Relaxed structures: F-43m BAs(110) on I4/mmm Ba2ZrS4(101)

5 cells of BAs(110) on 2 of Ba2ZrS4(101), with [1-11] along [11-1]; the film is strained by +4.2% and −2.7% in the plane and +0.3% along its normal. The learned potential PET-MAD placed the film on the substrate, for up to three pairs of terminations. DFT then relaxed up to 6 Å on each side of the interface, with the rest of the substrate held and the rest of the film rigid, and the same atoms of each slab alone.

The interface (70 As, 70 B, 20 Ba, 40 S and 10 Zr atoms), relaxed in r2SCAN+rVV10:
210
Lattice="-2.4792 8.2626 0 -9.917 0 0 0 0 60.48" pbc="T T F"
Ba -7.439 4.789 7.09
S -9.68 6.959 7.313
S -5.197 6.963 7.322
Ba -9.905 0.384 8.427
Ba -4.965 0.515 8.633
S -9.598 3.451 8.912
S -5.282 3.508 8.944
S -2.482 5.755 9.626
Zr -9.941 5.912 9.575
Zr -4.94 5.936 9.585
S -7.443 6.007 9.956
S -7.556 0.112 10.587
S -2.364 0.162 10.577
Ba -7.467 3.114 11.492
Ba -2.456 3.096 11.556
S -9.968 5.194 12.061
S -4.908 5.214 12.068
Ba -7.438 7.341 12.763
Ba -2.479 7.341 12.763
S -9.917 2.003 13.683
S -4.958 2.003 13.683
Zr -9.917 4.463 14.457
S -7.438 4.463 14.457
Zr -4.958 4.463 14.457
S -2.479 4.463 14.457
S -9.917 6.924 15.231
S -4.958 6.924 15.231
Ba -7.438 1.586 16.151
Ba -2.479 1.586 16.151
S -9.917 3.72 16.822
S -4.958 3.72 16.822
Ba -7.438 5.853 17.493
Ba -2.479 5.853 17.493
S -9.917 0.515 18.413
S -4.958 0.515 18.413
Zr -9.917 2.976 19.187
S -7.438 2.976 19.187
Zr -4.958 2.976 19.187
S -2.479 2.976 19.187
S -9.917 5.436 19.961
S -4.958 5.436 19.961
Ba -7.438 0.099 20.881
Ba -2.479 0.099 20.881
S -9.917 2.232 21.552
S -4.958 2.232 21.552
Ba -7.438 4.365 22.223
Ba -2.479 4.365 22.223
S -7.438 7.29 23.143
S -2.479 7.29 23.143
Zr -9.917 1.488 23.917
S -7.438 1.488 23.917
Zr -4.958 1.488 23.917
S -2.479 1.488 23.917
S -4.96 3.977 24.635
S -9.956 3.941 24.696
Ba -9.906 6.904 25.404
Ba -4.965 6.923 25.393
S -9.744 0.755 26.368
S -5.118 1.046 26.46
Ba -2.358 2.738 26.759
Ba -7.601 3.004 26.766
S -2.519 5.719 27.35
S -7.443 5.999 27.407
Zr -2.47 7.879 28.544
S -4.956 8.236 28.487
Zr -7.523 8.16 28.63
Ba -4.938 5.143 29.181
S -9.878 7.362 29.428
S -9.759 1.999 29.535
S -6.031 2.331 29.486
As -3.111 3.206 31.129
As -7.67 4.854 31.082
B -6.887 2.819 31.155
As -2.26 6.53 31.226
B -10.491 7.773 31.195
As -6.61 8.158 31.247
As -8.517 1.572 31.328
B -2.691 1.262 31.591
B -1.73 4.56 31.621
B -6.239 6.192 31.63
As -5.831 2.415 32.909
B -4.218 3.683 32.931
B -8.636 5.335 32.914
As -9.309 7.363 32.888
B -5.234 0.394 32.967
As -1.35 0.756 32.973
B -9.668 2.034 32.964
As -10.251 4.074 32.953
As -4.852 5.707 32.983
B -3.261 6.986 32.977
As -8.544 1.591 34.641
B -6.937 2.862 34.619
As -3.107 3.248 34.624
B -1.495 4.513 34.646
As -7.57 4.9 34.631
As -2.115 6.553 34.636
B -10.409 7.802 34.611
As -6.585 8.201 34.636
B -2.494 1.207 34.655
B -5.97 6.158 34.673
B -5.205 0.378 36.325
As -1.367 0.768 36.325
B -9.668 2.03 36.325
As -5.83 2.42 36.325
B -4.213 3.683 36.325
As -10.292 4.073 36.325
B -8.676 5.335 36.325
As -4.838 5.725 36.325
B -3.222 6.988 36.325
As -9.301 7.378 36.325
B -2.478 1.204 38.02
As -8.557 1.594 38.02
B -6.941 2.857 38.02
As -3.102 3.246 38.02
B -1.486 4.509 38.02
As -7.565 4.899 38.02
B -5.949 6.162 38.02
As -2.111 6.551 38.02
B -10.412 7.814 38.02
As -6.573 8.204 38.02
B -5.205 0.378 39.716
As -1.367 0.768 39.715
B -9.668 2.03 39.716
As -5.83 2.42 39.715
B -4.213 3.683 39.716
As -10.292 4.073 39.715
B -8.676 5.335 39.716
As -4.838 5.725 39.715
B -3.222 6.988 39.716
As -9.301 7.378 39.715
B -2.478 1.204 41.411
As -8.557 1.594 41.411
B -6.941 2.857 41.411
As -3.102 3.246 41.411
B -1.486 4.509 41.411
As -7.565 4.899 41.411
B -5.949 6.162 41.411
As -2.111 6.551 41.411
B -10.412 7.814 41.411
As -6.573 8.204 41.411
B -5.205 0.378 43.106
As -1.367 0.768 43.106
B -9.668 2.03 43.106
As -5.83 2.42 43.106
B -4.213 3.683 43.106
As -10.292 4.073 43.106
B -8.676 5.335 43.106
As -4.838 5.725 43.106
B -3.222 6.988 43.106
As -9.301 7.378 43.106
B -2.478 1.204 44.801
As -8.557 1.594 44.801
B -6.941 2.857 44.801
As -3.102 3.246 44.801
B -1.486 4.509 44.801
As -7.565 4.899 44.801
B -5.949 6.162 44.801
As -2.111 6.551 44.801
B -10.412 7.814 44.801
As -6.573 8.204 44.801
B -5.205 0.378 46.497
As -1.367 0.768 46.497
B -9.668 2.03 46.497
As -5.83 2.42 46.497
B -4.213 3.683 46.497
As -10.292 4.073 46.497
B -8.676 5.335 46.497
As -4.838 5.725 46.497
B -3.222 6.988 46.497
As -9.301 7.378 46.497
B -2.478 1.204 48.192
As -8.557 1.594 48.192
B -6.941 2.857 48.192
As -3.102 3.246 48.192
B -1.486 4.509 48.192
As -7.565 4.899 48.192
B -5.949 6.162 48.192
As -2.111 6.551 48.192
B -10.412 7.814 48.192
As -6.573 8.204 48.192
B -5.212 0.382 49.872
As -1.374 0.77 49.887
B -9.675 2.035 49.872
As -5.837 2.422 49.887
B -4.22 3.687 49.872
As -10.3 4.075 49.887
B -8.683 5.34 49.872
As -4.845 5.727 49.887
B -3.228 6.992 49.872
As -9.308 7.38 49.887
B -2.483 1.206 51.593
As -8.539 1.574 51.58
B -6.945 2.858 51.593
As -3.084 3.227 51.58
B -1.491 4.511 51.593
As -7.547 4.879 51.58
B -5.953 6.163 51.593
As -2.093 6.532 51.58
B -10.416 7.816 51.593
As -6.555 8.184 51.58
B -5.482 0.424 52.898
B -9.945 2.077 52.898
B -4.491 3.729 52.898
B -8.953 5.382 52.898
B -3.499 7.034 52.898
As -1.456 0.734 53.413
As -5.918 2.386 53.413
As -10.381 4.038 53.413
As -4.927 5.691 53.413
As -9.389 7.343 53.413

The strained slab of F-43m BAs(110) alone (70 As and 70 B atoms), relaxed in r2SCAN+rVV10:
140
Lattice="-2.4792 8.2626 0 -9.917 0 0 0 0 35.84" pbc="T T F"
As -8.692 1.552 6.748
As -3.238 3.205 6.747
As -7.7 4.858 6.748
As -2.246 6.51 6.748
As -6.709 8.163 6.747
B -2.798 1.238 7.288
B -7.261 2.891 7.288
B -1.807 4.543 7.288
B -6.269 6.196 7.288
B -10.732 7.848 7.288
B -5.234 0.371 8.594
As -1.379 0.742 8.607
B -9.697 2.024 8.594
As -5.842 2.395 8.607
B -4.243 3.676 8.594
As -10.305 4.047 8.607
B -8.705 5.329 8.594
As -4.851 5.7 8.607
B -3.251 6.981 8.594
As -9.313 7.352 8.608
B -2.514 1.197 10.311
As -8.588 1.587 10.289
B -6.977 2.849 10.311
As -3.134 3.24 10.289
B -1.522 4.501 10.311
As -7.596 4.893 10.289
B -5.985 6.154 10.311
As -2.142 6.545 10.289
B -10.448 7.806 10.311
As -6.605 8.198 10.289
B -5.231 0.371 11.987
As -1.393 0.761 11.987
B -9.694 2.023 11.987
As -5.856 2.413 11.987
B -4.24 3.676 11.987
As -10.319 4.066 11.987
B -8.702 5.328 11.987
As -4.864 5.718 11.987
B -3.248 6.981 11.987
As -9.327 7.371 11.987
B -2.504 1.197 13.683
As -8.583 1.587 13.683
B -6.967 2.85 13.683
As -3.129 3.239 13.683
B -1.513 4.502 13.683
As -7.591 4.892 13.683
B -5.975 6.155 13.683
As -2.137 6.544 13.683
B -10.438 7.807 13.683
As -6.6 8.197 13.683
B -5.231 0.371 15.378
As -1.393 0.761 15.378
B -9.694 2.023 15.378
As -5.856 2.413 15.378
B -4.24 3.676 15.378
As -10.319 4.066 15.378
B -8.702 5.328 15.378
As -4.864 5.718 15.378
B -3.248 6.981 15.378
As -9.327 7.371 15.378
B -2.504 1.197 17.073
As -8.583 1.587 17.073
B -6.967 2.85 17.073
As -3.129 3.239 17.073
B -1.513 4.502 17.073
As -7.591 4.892 17.073
B -5.975 6.155 17.073
As -2.137 6.544 17.073
B -10.438 7.807 17.073
As -6.6 8.197 17.073
B -5.231 0.371 18.769
As -1.393 0.761 18.769
B -9.694 2.023 18.769
As -5.856 2.413 18.769
B -4.24 3.676 18.769
As -10.319 4.066 18.769
B -8.702 5.328 18.769
As -4.864 5.718 18.769
B -3.248 6.981 18.769
As -9.327 7.371 18.769
B -2.504 1.197 20.464
As -8.583 1.587 20.464
B -6.967 2.85 20.464
As -3.129 3.239 20.464
B -1.513 4.502 20.464
As -7.591 4.892 20.464
B -5.975 6.155 20.464
As -2.137 6.544 20.464
B -10.438 7.807 20.464
As -6.6 8.197 20.464
B -5.231 0.371 22.159
As -1.393 0.761 22.159
B -9.694 2.023 22.159
As -5.856 2.413 22.159
B -4.24 3.676 22.159
As -10.319 4.066 22.159
B -8.702 5.328 22.159
As -4.864 5.718 22.159
B -3.248 6.981 22.159
As -9.327 7.371 22.159
B -2.504 1.197 23.855
As -8.583 1.587 23.855
B -6.967 2.85 23.855
As -3.129 3.239 23.855
B -1.513 4.502 23.855
As -7.591 4.892 23.855
B -5.975 6.155 23.855
As -2.137 6.544 23.855
B -10.438 7.807 23.855
As -6.6 8.197 23.855
B -5.238 0.375 25.535
As -1.401 0.763 25.549
B -9.701 2.028 25.535
As -5.863 2.415 25.549
B -4.246 3.68 25.535
As -10.326 4.068 25.549
B -8.709 5.333 25.535
As -4.872 5.72 25.549
B -3.255 6.985 25.535
As -9.334 7.373 25.549
As -8.565 1.567 27.242
As -3.111 3.22 27.242
As -7.573 4.872 27.242
As -2.119 6.525 27.242
As -6.581 8.177 27.242
B -2.509 1.199 27.255
B -6.971 2.851 27.255
B -1.517 4.504 27.255
B -5.98 6.156 27.255
B -10.442 7.809 27.255
B -5.509 0.417 28.56
B -9.971 2.07 28.56
B -4.517 3.722 28.56
B -8.98 5.375 28.56
B -3.525 7.027 28.56
As -1.482 0.727 29.075
As -5.945 2.379 29.075
As -10.407 4.032 29.075
As -4.953 5.684 29.075
As -9.416 7.337 29.075

The interface (70 As, 70 B, 20 Ba, 40 S and 10 Zr atoms), relaxed in r2SCAN+rVV10:
210
Lattice="-2.4792 8.2626 0 -9.917 0 0 0 0 60.48" pbc="T T F"
Ba -5.021 2.041 6.99
S -7.438 7.293 7.388
S -4.889 4.914 7.644
S -9.989 4.845 7.719
S -2.486 7.612 7.863
Zr -9.932 7.192 8.088
Zr -4.952 7.329 8.127
S -7.204 1.491 8.928
S -2.741 1.515 8.875
Ba -7.483 4.487 9.747
Ba -2.457 4.513 9.785
S -9.864 6.78 10.466
S -5.015 6.771 10.453
Ba -9.882 0.585 11.022
Ba -4.976 0.569 11.197
S -9.917 3.491 12.043
S -4.958 3.491 12.043
Zr -9.917 5.951 12.817
S -7.438 5.951 12.817
Zr -4.958 5.951 12.817
S -2.479 5.951 12.817
S -7.438 0.149 13.591
S -2.479 0.149 13.591
Ba -7.438 3.074 14.511
Ba -2.479 3.074 14.511
S -9.917 5.207 15.182
S -4.958 5.207 15.182
Ba -7.438 7.341 15.853
Ba -2.479 7.341 15.853
S -9.917 2.003 16.773
S -4.958 2.003 16.773
Zr -9.917 4.463 17.547
S -7.438 4.463 17.547
Zr -4.958 4.463 17.547
S -2.479 4.463 17.547
S -9.917 6.924 18.321
S -4.958 6.924 18.321
Ba -7.438 1.586 19.241
Ba -2.479 1.586 19.241
S -9.917 3.72 19.912
S -4.958 3.72 19.912
Ba -7.438 5.853 20.583
Ba -2.479 5.853 20.583
S -9.917 0.515 21.503
S -4.958 0.515 21.503
Zr -9.917 2.976 22.277
S -7.438 2.976 22.277
Zr -4.958 2.976 22.277
S -2.479 2.976 22.277
S -9.917 5.436 23.051
S -4.958 5.436 23.051
Ba -7.438 0.099 23.971
Ba -2.479 0.099 23.971
S -5.031 2.171 24.622
S -9.832 2.175 24.678
Ba -2.441 4.411 25.106
Ba -7.493 4.387 25.237
S -2.395 7.371 26.18
S -7.555 7.455 26.22
S -2.479 1.632 26.907
Zr -5.026 1.74 27.122
Zr -9.913 1.512 27.155
S -4.925 4.246 27.215
S -7.452 1.701 27.366
S -10.014 4.024 27.553
Ba -5.175 7.089 28.157
Ba -9.813 6.985 28.337
Ba -2.674 3.954 29.241
S -2.528 8.057 29.451
S -4.34 1.256 29.563
As -5.868 3.635 31.14
As -6.82 0.311 31.254
B -5.182 1.59 31.276
As -1.301 1.986 31.287
As -10.233 5.269 31.279
As -4.864 6.923 31.317
B -3.187 8.23 31.263
B -9.794 3.307 31.739
B -4.464 4.951 31.743
B -8.827 6.647 31.75
B -7.844 0.748 33.025
As -4.016 1.185 32.962
B -2.39 2.443 33.036
As -8.386 2.799 33.036
B -6.799 4.109 33.024
As -3.003 4.463 33.041
B -11.339 5.781 33.039
As -11.959 7.794 32.963
As -7.436 6.119 33.065
B -5.874 7.425 33.057
As -6.726 0.352 34.71
B -5.102 1.612 34.692
As -1.27 2.004 34.71
B -9.575 3.27 34.723
As -5.72 3.656 34.715
B -4.132 4.939 34.745
As -10.205 5.316 34.711
B -8.598 6.577 34.741
As -4.745 6.982 34.72
B -3.125 8.225 34.694
B -7.831 0.795 36.403
As -3.993 1.184 36.403
B -2.377 2.447 36.403
As -8.456 2.837 36.403
B -6.84 4.1 36.403
As -3.001 4.489 36.403
B -11.302 5.752 36.403
As -7.464 6.142 36.403
B -5.848 7.405 36.403
As -11.927 7.795 36.403
As -6.72 0.358 38.099
B -5.104 1.621 38.099
As -1.266 2.011 38.099
B -9.567 3.273 38.099
As -5.728 3.663 38.099
B -4.112 4.926 38.099
As -10.191 5.316 38.099
B -8.575 6.579 38.099
As -4.737 6.968 38.099
B -3.121 8.231 38.099
B -7.831 0.795 39.794
As -3.993 1.184 39.794
B -2.377 2.447 39.794
As -8.456 2.837 39.794
B -6.84 4.1 39.794
As -3.001 4.489 39.794
B -11.302 5.752 39.794
As -7.464 6.142 39.794
B -5.848 7.405 39.794
As -11.927 7.795 39.794
As -6.72 0.358 41.489
B -5.104 1.621 41.489
As -1.266 2.011 41.489
B -9.567 3.273 41.489
As -5.728 3.663 41.489
B -4.112 4.926 41.489
As -10.191 5.316 41.489
B -8.575 6.579 41.489
As -4.737 6.968 41.489
B -3.121 8.231 41.489
B -7.831 0.795 43.184
As -3.993 1.184 43.184
B -2.377 2.447 43.184
As -8.456 2.837 43.184
B -6.84 4.1 43.184
As -3.001 4.489 43.184
B -11.302 5.752 43.184
As -7.464 6.142 43.184
B -5.848 7.405 43.184
As -11.927 7.795 43.184
As -6.72 0.358 44.88
B -5.104 1.621 44.88
As -1.266 2.011 44.88
B -9.567 3.273 44.88
As -5.728 3.663 44.88
B -4.112 4.926 44.88
As -10.191 5.316 44.88
B -8.575 6.579 44.88
As -4.737 6.968 44.88
B -3.121 8.231 44.88
B -7.831 0.795 46.575
As -3.993 1.184 46.575
B -2.377 2.447 46.575
As -8.456 2.837 46.575
B -6.84 4.1 46.575
As -3.001 4.489 46.575
B -11.302 5.752 46.575
As -7.464 6.142 46.575
B -5.848 7.405 46.575
As -11.927 7.795 46.575
As -6.72 0.358 48.27
B -5.104 1.621 48.27
As -1.266 2.011 48.27
B -9.567 3.273 48.27
As -5.728 3.663 48.27
B -4.112 4.926 48.27
As -10.191 5.316 48.27
B -8.575 6.579 48.27
As -4.737 6.968 48.27
B -3.121 8.231 48.27
B -7.838 0.799 49.951
As -4 1.186 49.965
B -2.384 2.452 49.951
As -8.463 2.839 49.965
B -6.846 4.104 49.951
As -3.009 4.491 49.965
B -11.309 5.757 49.951
As -7.471 6.144 49.965
B -5.854 7.409 49.951
As -11.934 7.796 49.965
As -6.702 0.339 51.658
B -5.109 1.623 51.671
As -1.248 1.991 51.658
B -9.571 3.275 51.671
As -5.71 3.644 51.658
B -4.117 4.928 51.671
As -10.173 5.296 51.658
B -8.58 6.58 51.671
As -4.719 6.949 51.658
B -3.125 8.233 51.671
B -8.108 0.841 52.976
B -2.654 2.494 52.976
B -7.117 4.146 52.976
B -11.579 5.799 52.976
B -6.125 7.451 52.976
As -4.082 1.15 53.491
As -8.544 2.803 53.491
As -3.09 4.455 53.491
As -7.553 6.108 53.491
As -12.015 7.76 53.491

The interface (70 As, 70 B, 20 Ba, 40 S and 10 Zr atoms), relaxed in r2SCAN+rVV10:
210
Lattice="-2.4792 8.2626 0 -9.917 0 0 0 0 61.44" pbc="T T F"
S -9.876 6.918 6.885
Ba -9.635 0.436 8.034
Ba -5.227 0.503 8.105
S -9.833 3.316 8.81
S -5.001 3.405 8.925
Zr -9.898 5.754 9.016
S -2.489 5.875 9.267
S -7.413 5.961 9.327
S -2.446 0.141 9.414
Zr -4.956 5.802 9.439
S -7.455 0.098 10.233
Ba -2.396 3.034 10.947
Ba -7.485 3.091 11.074
S -9.93 5.224 11.648
S -4.949 5.553 11.785
Ba -7.614 7.31 12.396
Ba -2.304 7.311 12.393
S -9.917 2.003 13.259
S -4.958 2.003 13.259
Zr -9.917 4.463 14.033
S -7.438 4.463 14.033
Zr -4.958 4.463 14.033
S -2.479 4.463 14.033
S -9.917 6.924 14.807
S -4.958 6.924 14.807
Ba -7.438 1.586 15.727
Ba -2.479 1.586 15.727
S -9.917 3.72 16.398
S -4.958 3.72 16.398
Ba -7.438 5.853 17.069
Ba -2.479 5.853 17.069
S -9.917 0.515 17.989
S -4.958 0.515 17.989
Zr -9.917 2.976 18.763
S -7.438 2.976 18.763
Zr -4.958 2.976 18.763
S -2.479 2.976 18.763
S -9.917 5.436 19.537
S -4.958 5.436 19.537
Ba -7.438 0.099 20.457
Ba -2.479 0.099 20.457
S -9.917 2.232 21.128
S -4.958 2.232 21.128
Ba -7.438 4.365 21.799
Ba -2.479 4.365 21.799
S -7.438 7.29 22.719
S -2.479 7.29 22.719
Zr -9.917 1.488 23.493
S -7.438 1.488 23.493
Zr -4.958 1.488 23.493
S -2.479 1.488 23.493
S -9.917 3.948 24.267
S -4.958 3.948 24.267
Ba -5.083 6.914 25.146
Ba -9.799 6.905 25.193
S -9.915 0.519 25.774
S -4.958 0.718 25.865
Ba -7.4 2.902 26.471
Ba -2.506 2.926 26.54
S -7.443 5.894 27.369
S -2.447 5.852 27.853
Zr -9.913 0.195 28.119
S -7.46 0.048 28.286
S -2.462 0.118 28.263
Zr -4.979 0.246 28.413
S -9.859 2.578 28.591
S -4.954 2.654 28.661
Ba -5.106 5.543 29.394
Ba -9.776 5.412 29.541
S -7.654 7.457 30.693
As -7.195 2.078 32.239
As -2.654 0.421 32.288
As -1.744 3.782 32.265
As -10.751 7.066 32.32
As -6.198 5.355 32.408
B -6.808 7.412 32.4
B -3.139 2.376 32.75
B -8.641 0.781 32.797
B -7.638 4.013 32.806
B -2.239 5.717 32.84
As -8 7.846 34.047
B -1.724 0.001 34.12
As -10.039 1.261 34.135
B -6.16 1.598 34.087
As -4.551 2.876 34.11
B -10.643 3.284 34.115
As -9.046 4.557 34.114
B -9.625 6.591 34.097
B -5.175 4.89 34.162
As -3.624 6.223 34.157
As -2.829 0.403 35.807
B -8.885 0.802 35.821
As -7.27 2.052 35.788
B -3.442 2.434 35.824
As -1.838 3.71 35.802
B -7.903 4.092 35.822
As -6.302 5.356 35.814
B -2.444 5.756 35.826
As -10.747 7.019 35.792
B -6.928 7.407 35.786
As -10.017 1.228 37.495
B -6.179 1.618 37.495
As -4.563 2.881 37.495
B -10.642 3.271 37.495
As -9.025 4.533 37.495
B -5.187 4.923 37.495
As -3.571 6.186 37.495
B -9.65 6.576 37.495
As -8.034 7.838 37.495
B -4.196 8.228 37.495
As -2.827 0.402 39.19
B -8.906 0.792 39.191
As -7.29 2.055 39.19
B -3.452 2.444 39.191
As -1.836 3.707 39.19
B -7.914 4.097 39.191
As -6.298 5.36 39.19
B -2.46 5.749 39.191
As -10.761 7.012 39.19
B -6.923 7.402 39.191
As -10.017 1.228 40.886
B -6.179 1.618 40.886
As -4.563 2.881 40.886
B -10.642 3.271 40.886
As -9.025 4.533 40.886
B -5.187 4.923 40.886
As -3.571 6.186 40.886
B -9.65 6.576 40.886
As -8.034 7.838 40.886
B -4.196 8.228 40.886
As -2.827 0.402 42.581
B -8.906 0.792 42.581
As -7.29 2.055 42.581
B -3.452 2.444 42.581
As -1.836 3.707 42.581
B -7.914 4.097 42.581
As -6.298 5.36 42.581
B -2.46 5.749 42.581
As -10.761 7.012 42.581
B -6.923 7.402 42.581
As -10.017 1.228 44.276
B -6.179 1.618 44.276
As -4.563 2.881 44.276
B -10.642 3.271 44.276
As -9.025 4.533 44.276
B -5.187 4.923 44.276
As -3.571 6.186 44.276
B -9.65 6.576 44.276
As -8.034 7.838 44.276
B -4.196 8.228 44.276
As -2.827 0.402 45.972
B -8.906 0.792 45.972
As -7.29 2.055 45.972
B -3.452 2.444 45.972
As -1.836 3.707 45.972
B -7.914 4.097 45.972
As -6.298 5.36 45.972
B -2.46 5.749 45.972
As -10.761 7.012 45.972
B -6.923 7.402 45.972
As -10.017 1.228 47.667
B -6.179 1.618 47.667
As -4.563 2.881 47.667
B -10.642 3.271 47.667
As -9.025 4.533 47.667
B -5.187 4.923 47.667
As -3.571 6.186 47.667
B -9.65 6.576 47.667
As -8.034 7.838 47.667
B -4.196 8.228 47.667
As -2.827 0.402 49.362
B -8.906 0.792 49.362
As -7.29 2.055 49.362
B -3.452 2.444 49.362
As -1.836 3.707 49.362
B -7.914 4.097 49.362
As -6.298 5.36 49.362
B -2.46 5.749 49.362
As -10.761 7.012 49.362
B -6.923 7.402 49.362
B -6.172 1.614 51.042
B -10.635 3.266 51.042
B -5.181 4.919 51.042
B -9.643 6.571 51.042
B -4.189 8.224 51.042
As -10.01 1.226 51.057
As -4.555 2.879 51.057
As -9.018 4.531 51.057
As -3.564 6.184 51.057
As -8.026 7.836 51.057
As -2.846 0.422 52.75
As -7.308 2.074 52.75
As -1.854 3.727 52.75
As -6.316 5.379 52.75
As -10.779 7.032 52.75
B -8.902 0.79 52.763
B -3.447 2.443 52.763
B -7.91 4.095 52.763
B -2.455 5.748 52.763
B -6.918 7.4 52.763
B -5.902 1.572 54.068
B -10.364 3.224 54.068
B -4.91 4.877 54.068
B -9.373 6.529 54.068
B -3.918 8.182 54.068
As -9.928 1.262 54.583
As -4.474 2.915 54.583
As -8.937 4.567 54.583
As -3.482 6.22 54.583
As -7.945 7.873 54.583
